Relaxed structures from a DFT study of S substituting for Si at the (103)[010] symmetric tilt grain boundary in C11b WSi2

They can include metastable forms and reference structures, such as a clean host or a free molecule. Learned potentials proposed many of the starting structures, and made any amorphous part.

A slab (SSi139W70), relaxed in r2SCAN with the first 15 atoms held:
210
Lattice="8.029 -6.1993 0 8.029 6.1993 0 0 0 39.41" pbc="T T F"
Si 8.028 -5.709 20.717
W 6.422 -3.69 20.716
W 9.634 -3.69 20.716
Si 4.816 -1.646 20.717
Si 8.028 -1.646 20.717
Si 11.24 -1.646 20.717
Si 3.211 0.49 20.717
Si 6.422 0.49 20.717
Si 9.634 0.49 20.717
Si 12.845 0.49 20.717
W 4.816 2.509 20.716
W 8.028 2.509 20.716
W 11.24 2.509 20.716
Si 6.422 4.553 20.717
Si 9.634 4.553 20.717
Si 3.217 -0.507 6.494
Si 6.428 -0.507 6.494
Si 9.64 -0.507 6.494
Si 12.852 -0.507 6.494
Si 8.034 5.692 6.494
Si 6.42 -4.493 6.585
Si 9.632 -4.493 6.585
Si 4.815 1.706 6.585
Si 8.026 1.706 6.585
Si 11.238 1.706 6.585
W 4.821 -2.531 6.668
W 8.033 -2.531 6.668
W 11.245 -2.531 6.668
W 6.427 3.668 6.668
W 9.639 3.669 6.668
W 1.607 -0.009 8.549
W 4.819 -0.009 8.549
W 8.03 -0.009 8.549
W 11.242 -0.009 8.549
W 14.453 -0.009 8.549
Si 8.031 -4.151 8.563
Si 3.214 -2.096 8.56
Si 6.426 -2.096 8.56
Si 9.637 -2.096 8.56
Si 12.849 -2.096 8.56
Si 3.214 2.049 8.563
Si 6.425 2.049 8.563
Si 9.637 2.049 8.563
Si 12.848 2.049 8.563
Si 8.031 4.103 8.56
Si 8.031 -5.788 10.571
W 6.425 -3.729 10.618
W 9.636 -3.729 10.618
Si 4.819 -1.665 10.595
Si 8.031 -1.665 10.595
Si 11.242 -1.665 10.595
Si 3.213 0.411 10.571
Si 6.425 0.411 10.571
Si 9.636 0.411 10.571
Si 12.848 0.411 10.571
W 4.819 2.471 10.618
W 8.03 2.471 10.618
W 11.242 2.471 10.618
Si 6.425 4.534 10.595
Si 9.636 4.534 10.595
Si 4.819 -3.306 12.607
Si 8.03 -3.306 12.607
Si 11.242 -3.306 12.607
W 3.213 -1.243 12.619
W 6.425 -1.243 12.619
W 9.636 -1.243 12.619
W 12.848 -1.243 12.619
Si 1.607 0.816 12.619
Si 4.819 0.816 12.619
Si 8.03 0.816 12.619
Si 11.242 0.816 12.619
Si 14.453 0.816 12.619
Si 6.425 2.893 12.607
Si 9.636 2.893 12.607
W 8.03 4.956 12.619
W 8.03 -4.952 14.645
Si 6.424 -2.892 14.649
Si 9.636 -2.892 14.649
Si 1.607 -0.811 14.627
Si 4.819 -0.811 14.627
Si 8.03 -0.811 14.627
Si 11.242 -0.811 14.627
Si 14.453 -0.811 14.627
W 3.213 1.247 14.645
W 6.424 1.247 14.645
W 9.636 1.247 14.645
W 12.848 1.247 14.645
Si 4.819 3.308 14.649
Si 8.03 3.308 14.649
Si 11.242 3.308 14.649
Si 6.424 -4.521 16.651
Si 9.636 -4.521 16.652
W 4.818 -2.46 16.666
W 8.03 -2.46 16.666
W 11.242 -2.46 16.666
Si 3.212 -0.406 16.667
Si 6.424 -0.406 16.667
Si 9.636 -0.406 16.667
Si 12.847 -0.406 16.667
Si 4.818 1.678 16.652
Si 8.03 1.678 16.652
Si 11.242 1.678 16.652
W 6.424 3.739 16.666
W 9.636 3.739 16.666
Si 8.03 5.794 16.667
Si 8.03 -4.114 18.688
Si 3.212 -2.034 18.69
Si 6.424 -2.034 18.69
Si 9.635 -2.033 18.69
Si 12.848 -2.034 18.69
W 1.607 0.024 18.677
W 4.819 0.023 18.678
W 8.03 0.023 18.677
W 11.242 0.023 18.679
W 14.454 0.024 18.677
Si 3.212 2.085 18.688
Si 6.424 2.085 18.688
Si 9.635 2.085 18.688
Si 12.847 2.085 18.688
Si 8.03 4.166 18.69
Si 8.026 -4.116 22.747
Si 3.209 -2.035 22.746
Si 6.42 -2.036 22.746
Si 9.633 -2.036 22.746
Si 12.844 -2.035 22.746
Si 3.209 2.084 22.747
Si 6.421 2.084 22.748
Si 9.632 2.084 22.748
Si 12.844 2.084 22.747
Si 8.027 4.165 22.746
W 1.603 0.022 22.752
W 4.813 0.023 22.755
W 8.025 0.024 22.753
W 11.236 0.023 22.755
W 14.447 0.022 22.752
Si 6.42 -4.52 24.784
Si 9.633 -4.52 24.784
W 4.815 -2.46 24.764
W 8.027 -2.46 24.762
W 11.238 -2.46 24.764
Si 3.211 -0.404 24.768
Si 6.421 -0.405 24.768
Si 9.632 -0.405 24.768
Si 12.842 -0.405 24.768
Si 4.814 1.68 24.784
Si 8.027 1.681 24.784
Si 11.239 1.68 24.784
W 6.421 3.74 24.766
W 9.632 3.74 24.766
Si 8.027 5.794 24.767
W 8.027 -4.953 26.779
Si 6.419 -2.892 26.79
Si 9.634 -2.892 26.79
Si 1.603 -0.808 26.803
Si 4.815 -0.816 26.809
Si 8.027 -0.817 26.805
Si 11.238 -0.816 26.809
Si 14.45 -0.808 26.803
W 3.215 1.247 26.793
W 12.838 1.247 26.792
W 6.419 1.251 26.791
W 9.634 1.251 26.791
Si 4.815 3.311 26.79
Si 8.026 3.307 26.793
Si 11.238 3.311 26.79
Si 8.027 -3.3 28.835
W 3.203 -1.241 28.8
W 6.42 -1.236 28.79
W 9.633 -1.236 28.791
W 12.85 -1.24 28.8
Si 1.594 0.831 28.815
Si 4.82 0.828 28.815
Si 8.026 0.814 28.812
Si 11.233 0.828 28.815
Si 14.459 0.831 28.815
Si 6.417 2.906 28.837
Si 9.636 2.906 28.837
W 8.027 4.975 28.805
Si 4.823 -3.303 28.852
Si 11.23 -3.303 28.852
W 6.383 -3.717 30.808
W 9.671 -3.716 30.808
Si 4.803 -1.649 30.84
Si 11.251 -1.648 30.84
Si 3.209 0.41 30.835
Si 12.845 0.411 30.834
W 8.027 2.467 30.809
Si 8.026 -5.722 30.894
Si 8.027 -1.74 30.893
Si 6.44 0.381 30.851
Si 9.613 0.382 30.852
W 4.829 2.486 30.905
W 11.224 2.485 30.905
Si 6.462 4.551 30.854
Si 9.591 4.551 30.854
W 4.802 -0.012 32.727
W 11.253 -0.01 32.727
Si 6.35 -1.994 32.818
Si 9.706 -1.993 32.818
Si 3.191 -1.938 32.822
Si 12.86 -1.937 32.821
W 8.028 -0.102 32.763
W 1.538 -0.009 32.823
W 14.516 -0.009 32.822
Si 3.138 2.004 32.868
Si 6.489 1.986 32.915
Si 9.563 1.989 32.916
Si 12.918 2.006 32.869
Si 8.027 4.011 32.865
S 8.027 -5.371 34.389

A slab (SSi139W70), relaxed in r2SCAN with the first 15 atoms held:
210
Lattice="8.029 -6.1993 0 8.029 6.1993 0 0 0 39.41" pbc="T T F"
Si 8.028 -5.709 20.717
W 6.422 -3.69 20.716
W 9.634 -3.69 20.716
Si 4.816 -1.646 20.717
Si 8.028 -1.646 20.717
Si 11.24 -1.646 20.717
Si 3.211 0.49 20.717
Si 6.422 0.49 20.717
Si 9.634 0.49 20.717
Si 12.845 0.49 20.717
W 4.816 2.509 20.716
W 8.028 2.509 20.716
W 11.24 2.509 20.716
Si 6.422 4.553 20.717
Si 9.634 4.553 20.717
S 9.641 -1.656 5.024
Si 9.644 -4.682 6.543
Si 3.147 -0.502 6.494
Si 6.507 -0.483 6.541
Si 12.779 -0.485 6.542
Si 8.105 5.694 6.495
Si 6.446 -4.426 6.591
W 8.103 -2.499 6.589
W 11.18 -2.5 6.588
Si 7.961 1.714 6.592
Si 11.323 1.716 6.592
Si 4.806 1.772 6.59
W 9.642 3.605 6.646
W 4.839 -2.499 6.683
W 6.416 3.698 6.683
Si 9.641 -2.014 8.519
W 4.81 -0.006 8.504
W 14.471 -0.004 8.504
Si 9.642 1.968 8.516
Si 8.077 -4.139 8.556
Si 3.198 -2.109 8.558
Si 6.431 -2.08 8.576
Si 12.852 -2.081 8.576
W 1.612 -0.025 8.602
W 7.998 -0.009 8.604
W 11.285 -0.009 8.604
Si 3.177 2.06 8.557
Si 6.418 2.06 8.571
Si 12.865 2.061 8.571
Si 8.055 4.089 8.559
Si 8.032 -5.784 10.573
W 6.436 -3.732 10.61
W 9.641 -3.716 10.606
Si 4.819 -1.664 10.596
Si 8.044 -1.66 10.596
Si 11.238 -1.66 10.596
Si 3.221 0.415 10.573
Si 6.437 0.405 10.559
Si 9.641 0.409 10.576
Si 12.845 0.406 10.559
W 4.818 2.467 10.61
W 8.034 2.473 10.62
W 11.248 2.472 10.62
Si 6.435 4.536 10.596
Si 9.641 4.522 10.598
Si 4.824 -3.308 12.601
Si 8.035 -3.299 12.609
Si 11.247 -3.299 12.608
W 3.22 -1.24 12.621
W 6.423 -1.244 12.619
W 9.641 -1.244 12.632
W 12.859 -1.244 12.618
Si 1.612 0.815 12.615
Si 4.824 0.82 12.618
Si 8.034 0.816 12.618
Si 11.248 0.817 12.618
Si 14.458 0.82 12.618
Si 6.429 2.891 12.602
Si 9.641 2.891 12.606
W 8.034 4.96 12.62
W 8.036 -4.951 14.643
Si 6.428 -2.891 14.648
Si 9.641 -2.891 14.649
Si 1.612 -0.809 14.627
Si 4.824 -0.811 14.627
Si 8.035 -0.811 14.627
Si 11.247 -0.811 14.627
Si 14.457 -0.811 14.627
W 3.217 1.249 14.643
W 6.429 1.248 14.645
W 9.641 1.249 14.646
W 12.852 1.248 14.645
Si 4.825 3.309 14.648
Si 8.035 3.308 14.648
Si 11.246 3.308 14.648
Si 6.429 -4.52 16.651
Si 9.641 -4.52 16.651
W 4.823 -2.459 16.666
W 8.034 -2.46 16.667
W 11.247 -2.46 16.667
Si 3.217 -0.405 16.666
Si 6.429 -0.405 16.666
Si 9.64 -0.405 16.667
Si 12.852 -0.405 16.666
Si 4.823 1.679 16.651
Si 8.035 1.679 16.651
Si 11.247 1.679 16.651
W 6.429 3.74 16.666
W 9.64 3.741 16.667
Si 8.035 5.794 16.666
Si 8.034 -4.114 18.688
Si 3.217 -2.033 18.689
Si 6.429 -2.033 18.689
Si 9.64 -2.034 18.689
Si 12.851 -2.034 18.689
W 1.615 0.024 18.678
W 4.827 0.024 18.677
W 8.038 0.023 18.678
W 11.25 0.024 18.678
W 14.462 0.024 18.677
Si 3.216 2.085 18.688
Si 6.428 2.085 18.688
Si 9.64 2.085 18.687
Si 12.851 2.085 18.687
Si 8.034 4.166 18.689
Si 8.022 -4.116 22.747
Si 3.205 -2.036 22.746
Si 6.416 -2.035 22.746
Si 9.628 -2.035 22.746
Si 12.839 -2.036 22.746
Si 3.205 2.084 22.747
Si 6.417 2.084 22.747
Si 9.628 2.084 22.747
Si 12.84 2.084 22.747
Si 8.022 4.164 22.746
W 1.594 0.022 22.754
W 4.806 0.022 22.754
W 8.017 0.022 22.754
W 11.229 0.023 22.754
W 14.44 0.022 22.754
Si 6.416 -4.52 24.784
Si 9.628 -4.52 24.784
W 4.811 -2.461 24.765
W 8.022 -2.461 24.765
W 11.234 -2.461 24.765
Si 3.205 -0.405 24.767
Si 6.416 -0.405 24.767
Si 9.628 -0.405 24.767
Si 12.839 -0.405 24.767
Si 4.81 1.679 24.784
Si 8.022 1.68 24.784
Si 11.234 1.679 24.784
W 6.416 3.739 24.765
W 9.628 3.739 24.765
Si 8.022 5.794 24.767
W 8.022 -4.952 26.792
Si 6.416 -2.892 26.789
Si 9.628 -2.892 26.789
Si 1.599 -0.814 26.805
Si 4.81 -0.814 26.805
Si 8.022 -0.814 26.805
Si 11.234 -0.814 26.805
Si 14.445 -0.814 26.805
W 3.204 1.248 26.792
W 6.416 1.248 26.792
W 9.628 1.248 26.792
W 12.839 1.248 26.792
Si 4.81 3.308 26.789
Si 8.022 3.308 26.789
Si 11.233 3.308 26.789
Si 4.811 -3.296 28.841
Si 8.022 -3.296 28.841
Si 11.234 -3.296 28.841
W 3.205 -1.237 28.793
W 6.416 -1.237 28.793
W 9.628 -1.237 28.793
W 12.839 -1.237 28.793
Si 1.599 0.827 28.817
Si 4.811 0.827 28.817
Si 8.022 0.827 28.817
Si 11.234 0.827 28.817
Si 14.446 0.827 28.817
Si 6.417 2.903 28.841
Si 9.628 2.903 28.841
W 8.022 4.963 28.793
Si 4.811 -1.659 30.848
Si 8.022 -1.659 30.848
Si 11.234 -1.659 30.848
Si 6.417 4.54 30.848
Si 9.628 4.54 30.848
Si 8.023 -5.804 30.851
W 6.416 -3.717 30.862
W 9.628 -3.717 30.862
Si 3.205 0.396 30.851
Si 6.417 0.396 30.851
Si 9.629 0.396 30.851
Si 12.84 0.396 30.851
W 4.81 2.483 30.862
W 8.022 2.483 30.862
W 11.233 2.483 30.862
W 1.601 -0.039 32.744
W 4.813 -0.039 32.744
W 8.024 -0.039 32.744
W 11.236 -0.039 32.744
W 14.448 -0.039 32.744
Si 3.201 -2.002 32.826
Si 6.412 -2.002 32.826
Si 9.624 -2.001 32.826
Si 12.835 -2.002 32.826
Si 8.018 4.198 32.826
Si 8.025 -4.215 32.917
Si 3.208 1.985 32.917
Si 6.42 1.985 32.917
Si 9.631 1.985 32.917
Si 12.843 1.985 32.917

A slab (SSi139W70), relaxed in r2SCAN with the first 15 atoms held:
210
Lattice="8.029 -6.1993 0 8.029 6.1993 0 0 0 39.41" pbc="T T F"
Si 8.028 -5.709 20.717
W 6.422 -3.69 20.716
W 9.634 -3.69 20.716
Si 4.816 -1.646 20.717
Si 8.028 -1.646 20.717
Si 11.24 -1.646 20.717
Si 3.211 0.49 20.717
Si 6.422 0.49 20.717
Si 9.634 0.49 20.717
Si 12.845 0.49 20.717
W 4.816 2.509 20.716
W 8.028 2.509 20.716
W 11.24 2.509 20.716
Si 6.422 4.553 20.717
Si 9.634 4.553 20.717
Si 3.22 -0.507 6.494
Si 6.432 -0.507 6.494
Si 9.643 -0.507 6.494
Si 12.855 -0.507 6.494
Si 8.038 5.693 6.494
Si 6.424 -4.493 6.585
Si 9.635 -4.493 6.585
Si 4.818 1.707 6.585
Si 8.03 1.707 6.585
Si 11.241 1.707 6.585
W 4.825 -2.53 6.668
W 8.036 -2.53 6.668
W 11.248 -2.53 6.668
W 6.431 3.669 6.668
W 9.642 3.669 6.668
W 1.611 -0.008 8.549
W 4.822 -0.008 8.549
W 8.034 -0.008 8.549
W 11.245 -0.008 8.549
W 14.457 -0.008 8.549
Si 8.034 -4.15 8.563
Si 3.217 -2.096 8.56
Si 6.429 -2.096 8.56
Si 9.641 -2.096 8.56
Si 12.852 -2.096 8.56
Si 3.217 2.049 8.563
Si 6.429 2.049 8.563
Si 9.64 2.049 8.563
Si 12.852 2.049 8.563
Si 8.035 4.104 8.56
Si 8.034 -5.787 10.571
W 6.428 -3.728 10.618
W 9.64 -3.728 10.618
Si 4.822 -1.665 10.595
Si 8.034 -1.665 10.595
Si 11.246 -1.665 10.595
Si 3.217 0.412 10.571
Si 6.428 0.412 10.571
Si 9.64 0.412 10.571
Si 12.851 0.412 10.571
W 4.822 2.471 10.618
W 8.034 2.471 10.618
W 11.245 2.471 10.618
Si 6.428 4.535 10.595
Si 9.64 4.535 10.595
Si 4.822 -3.306 12.607
Si 8.034 -3.306 12.607
Si 11.246 -3.306 12.607
W 3.216 -1.243 12.619
W 6.428 -1.243 12.619
W 9.64 -1.243 12.619
W 12.851 -1.243 12.619
Si 1.611 0.816 12.619
Si 4.822 0.816 12.619
Si 8.034 0.816 12.619
Si 11.245 0.816 12.619
Si 14.457 0.816 12.619
Si 6.428 2.894 12.607
Si 9.64 2.894 12.607
W 8.034 4.956 12.619
W 8.033 -4.952 14.645
Si 6.428 -2.891 14.649
Si 9.639 -2.891 14.649
Si 1.611 -0.811 14.628
Si 4.822 -0.811 14.628
Si 8.034 -0.811 14.628
Si 11.245 -0.811 14.628
Si 14.457 -0.811 14.628
W 3.216 1.248 14.645
W 6.428 1.248 14.645
W 9.639 1.248 14.645
W 12.851 1.248 14.645
Si 4.822 3.308 14.649
Si 8.034 3.308 14.649
Si 11.245 3.308 14.649
Si 6.428 -4.521 16.652
Si 9.639 -4.521 16.652
W 4.822 -2.46 16.666
W 8.033 -2.46 16.666
W 11.245 -2.46 16.666
Si 3.216 -0.405 16.667
Si 6.427 -0.405 16.667
Si 9.639 -0.405 16.667
Si 12.851 -0.405 16.667
Si 4.822 1.679 16.652
Si 8.033 1.679 16.652
Si 11.245 1.679 16.652
W 6.427 3.74 16.666
W 9.639 3.74 16.666
Si 8.033 5.794 16.667
Si 8.033 -4.114 18.689
Si 3.215 -2.033 18.69
Si 6.427 -2.033 18.69
Si 9.639 -2.033 18.69
Si 12.85 -2.033 18.69
W 1.613 0.024 18.677
W 4.824 0.023 18.678
W 8.036 0.024 18.677
W 11.247 0.024 18.677
W 14.459 0.024 18.678
Si 3.215 2.085 18.688
Si 6.427 2.085 18.688
Si 9.638 2.085 18.688
Si 12.85 2.085 18.688
Si 8.033 4.166 18.69
Si 8.024 -4.116 22.748
Si 3.207 -2.035 22.746
Si 6.418 -2.036 22.747
Si 9.629 -2.036 22.747
Si 12.841 -2.036 22.747
Si 3.206 2.084 22.748
Si 6.417 2.084 22.748
Si 9.63 2.084 22.747
Si 12.841 2.084 22.748
Si 8.023 4.164 22.746
W 1.596 0.023 22.753
W 4.808 0.022 22.753
W 8.02 0.022 22.752
W 11.231 0.023 22.752
W 14.443 0.022 22.753
Si 6.417 -4.521 24.785
Si 9.629 -4.522 24.787
W 4.813 -2.461 24.765
W 8.025 -2.46 24.765
W 11.234 -2.46 24.765
Si 3.207 -0.405 24.769
Si 6.419 -0.406 24.768
Si 9.629 -0.407 24.768
Si 12.839 -0.406 24.768
Si 4.812 1.678 24.785
Si 8.024 1.68 24.782
Si 11.234 1.68 24.782
W 6.417 3.739 24.765
W 9.629 3.74 24.762
Si 8.023 5.795 24.769
W 8.019 -4.954 26.788
Si 6.425 -2.893 26.792
Si 9.629 -2.896 26.798
Si 1.6 -0.813 26.81
Si 4.819 -0.814 26.808
Si 8.026 -0.815 26.808
Si 11.232 -0.815 26.808
Si 14.44 -0.814 26.808
W 3.21 1.245 26.788
W 6.421 1.248 26.786
W 12.837 1.248 26.786
W 9.629 1.251 26.79
Si 4.804 3.306 26.792
Si 8.024 3.311 26.787
Si 11.234 3.311 26.787
Si 4.808 -3.288 28.824
W 3.208 -1.237 28.799
W 6.433 -1.24 28.801
W 9.629 -1.23 28.802
W 12.826 -1.24 28.8
Si 1.6 0.834 28.825
Si 4.823 0.827 28.812
Si 8.03 0.822 28.818
Si 11.229 0.822 28.818
Si 14.435 0.827 28.812
Si 6.421 2.911 28.824
Si 9.629 2.91 28.832
W 8.022 4.963 28.799
Si 8.03 -3.308 28.859
Si 11.229 -3.308 28.859
W 9.63 -3.799 30.848
W 6.387 -3.731 30.822
Si 6.425 0.389 30.833
Si 12.834 0.389 30.832
W 4.843 2.468 30.821
Si 9.629 4.589 30.842
Si 7.964 -5.797 30.853
Si 4.842 -1.682 30.869
Si 8.081 -1.699 30.907
Si 11.179 -1.698 30.906
Si 3.264 0.403 30.853
Si 9.629 0.402 30.861
W 8.03 2.491 30.858
W 11.227 2.491 30.857
Si 6.387 4.517 30.87
W 1.601 0.119 32.703
Si 3.196 -1.944 32.828
W 4.874 -0.055 32.755
W 14.385 -0.055 32.755
W 8.1 0 32.796
W 11.159 0.001 32.796
Si 8.033 4.256 32.829
Si 6.545 -2.074 32.921
Si 12.714 -2.075 32.923
Si 6.428 1.979 32.915
Si 12.831 1.979 32.913
Si 9.629 2.182 32.862
Si 7.792 -4.177 32.988
Si 3.439 2.022 32.988
S 9.632 -1.131 34.169

A slab (SSi139W70), relaxed in r2SCAN with the first 15 atoms held:
210
Lattice="8.029 -6.1993 0 8.029 6.1993 0 0 0 39.41" pbc="T T F"
Si 8.028 -5.709 20.717
W 6.422 -3.69 20.716
W 9.634 -3.69 20.716
Si 4.816 -1.646 20.717
Si 8.028 -1.646 20.717
Si 11.24 -1.646 20.717
Si 3.211 0.49 20.717
Si 6.422 0.49 20.717
Si 9.634 0.49 20.717
Si 12.845 0.49 20.717
W 4.816 2.509 20.716
W 8.028 2.509 20.716
W 11.24 2.509 20.716
Si 6.422 4.553 20.717
Si 9.634 4.553 20.717
Si 9.637 -4.594 6.535
Si 3.159 -0.505 6.488
Si 6.507 -0.516 6.545
Si 12.767 -0.515 6.547
Si 8.086 5.69 6.489
Si 6.472 -4.418 6.609
Si 7.955 1.71 6.588
Si 11.321 1.708 6.585
Si 4.769 1.78 6.605
W 9.639 3.606 6.644
W 4.822 -2.506 6.669
W 8.123 -2.528 6.688
W 11.15 -2.525 6.687
W 6.421 3.692 6.668
W 4.808 -0.003 8.504
W 14.463 -0.002 8.502
Si 9.637 1.965 8.513
Si 8.074 -4.139 8.571
Si 3.198 -2.108 8.551
Si 6.426 -2.088 8.569
Si 12.847 -2.088 8.568
Si 9.636 -2.008 8.563
W 1.607 -0.018 8.571
W 8 -0.01 8.604
W 11.273 -0.01 8.605
Si 3.17 2.061 8.57
Si 6.411 2.058 8.562
Si 12.861 2.059 8.563
Si 8.046 4.09 8.55
Si 8.031 -5.787 10.57
W 6.429 -3.733 10.614
W 9.637 -3.722 10.623
Si 4.816 -1.664 10.592
Si 8.034 -1.661 10.605
Si 11.238 -1.661 10.605
Si 3.213 0.412 10.571
Si 6.426 0.406 10.557
Si 9.636 0.408 10.576
Si 12.846 0.406 10.557
W 4.814 2.466 10.614
W 8.029 2.474 10.614
W 11.243 2.473 10.614
Si 6.427 4.535 10.592
Si 9.636 4.522 10.591
Si 4.818 -3.307 12.602
Si 8.029 -3.302 12.612
Si 11.244 -3.302 12.612
W 3.213 -1.245 12.617
W 6.418 -1.244 12.62
W 9.636 -1.243 12.634
W 12.854 -1.244 12.62
Si 1.607 0.813 12.616
Si 4.818 0.817 12.618
Si 8.028 0.816 12.618
Si 11.244 0.816 12.618
Si 14.454 0.817 12.618
Si 6.426 2.892 12.602
Si 9.636 2.89 12.603
W 8.03 4.955 12.617
W 8.03 -4.953 14.645
Si 6.423 -2.892 14.649
Si 1.607 -0.811 14.626
Si 4.818 -0.813 14.627
Si 8.028 -0.812 14.628
Si 11.244 -0.812 14.628
Si 14.454 -0.813 14.627
W 3.213 1.247 14.645
W 6.424 1.247 14.644
W 9.636 1.248 14.645
W 12.848 1.247 14.644
Si 4.821 3.308 14.649
Si 8.03 3.307 14.648
Si 11.241 3.307 14.648
Si 9.636 -2.891 14.652
Si 6.424 -4.521 16.651
Si 9.636 -4.521 16.651
W 4.818 -2.46 16.666
W 8.029 -2.46 16.668
W 11.242 -2.46 16.668
Si 3.212 -0.406 16.666
Si 6.424 -0.406 16.667
Si 9.636 -0.406 16.667
Si 12.848 -0.405 16.667
Si 4.818 1.678 16.651
Si 8.03 1.678 16.651
Si 11.242 1.678 16.651
W 6.425 3.739 16.666
W 9.636 3.739 16.666
Si 8.03 5.793 16.666
Si 8.029 -4.115 18.688
Si 3.213 -2.034 18.689
Si 6.424 -2.034 18.69
Si 9.636 -2.034 18.69
Si 12.848 -2.034 18.689
W 1.608 0.023 18.679
W 4.819 0.023 18.677
W 8.031 0.023 18.678
W 11.243 0.023 18.678
W 14.454 0.023 18.677
Si 3.213 2.085 18.688
Si 6.424 2.084 18.688
Si 9.636 2.085 18.687
Si 12.847 2.085 18.687
Si 8.03 4.166 18.689
Si 8.027 -4.116 22.747
Si 3.209 -2.035 22.746
Si 6.421 -2.035 22.745
Si 9.632 -2.035 22.745
Si 12.843 -2.035 22.746
Si 3.209 2.084 22.747
Si 6.42 2.084 22.747
Si 9.632 2.084 22.747
Si 12.844 2.084 22.747
Si 8.026 4.164 22.746
W 1.601 0.023 22.755
W 4.813 0.022 22.754
W 8.025 0.022 22.754
W 11.236 0.023 22.754
W 14.448 0.022 22.754
Si 6.421 -4.52 24.783
Si 9.632 -4.521 24.784
W 4.815 -2.461 24.764
W 8.027 -2.461 24.765
W 11.237 -2.46 24.765
Si 3.209 -0.405 24.767
Si 6.421 -0.405 24.767
Si 9.632 -0.405 24.767
Si 12.843 -0.405 24.767
Si 4.815 1.68 24.783
Si 8.027 1.68 24.783
Si 11.238 1.68 24.783
W 6.42 3.739 24.764
W 9.632 3.739 24.765
Si 8.027 5.794 24.767
W 8.028 -4.952 26.792
Si 6.423 -2.892 26.787
Si 9.632 -2.891 26.79
Si 1.604 -0.816 26.808
Si 4.816 -0.813 26.804
Si 8.028 -0.815 26.807
Si 11.236 -0.814 26.807
Si 14.449 -0.813 26.805
W 3.207 1.248 26.792
W 6.421 1.248 26.79
W 9.632 1.247 26.793
W 12.844 1.247 26.79
Si 4.813 3.308 26.787
Si 8.027 3.308 26.788
Si 11.238 3.308 26.788
Si 4.818 -3.294 28.832
Si 8.028 -3.297 28.84
Si 11.236 -3.296 28.84
W 3.212 -1.238 28.795
W 6.428 -1.238 28.794
W 9.632 -1.235 28.806
W 12.838 -1.238 28.795
Si 1.603 0.824 28.818
Si 4.813 0.824 28.814
Si 8.029 0.825 28.816
Si 11.237 0.825 28.816
Si 14.452 0.824 28.815
Si 6.419 2.905 28.832
Si 9.633 2.903 28.841
W 8.024 4.961 28.796
W 6.415 -3.717 30.843
Si 6.402 0.402 30.832
Si 12.862 0.401 30.833
W 4.821 2.481 30.84
Si 9.634 4.563 30.845
Si 8.022 -5.8 30.863
W 9.632 -3.727 30.855
Si 4.827 -1.672 30.856
Si 8.023 -1.647 30.856
Si 11.241 -1.649 30.859
Si 3.216 0.399 30.861
Si 9.633 0.406 30.868
W 8.028 2.479 30.861
W 11.236 2.479 30.859
Si 6.407 4.528 30.857
W 4.839 -0.056 32.741
W 14.428 -0.054 32.742
W 1.607 -0.004 32.745
Si 9.621 -2.131 32.825
Si 3.206 -1.983 32.822
W 8.074 -0.002 32.791
W 11.194 -0.004 32.789
Si 8.029 4.221 32.82
Si 6.486 -2.026 32.858
Si 12.773 -2.031 32.862
Si 6.406 1.972 32.894
Si 12.856 1.969 32.897
Si 9.638 2.128 32.888
Si 7.966 -4.19 32.952
Si 3.277 2.011 32.951
S 9.634 -0.876 34.558
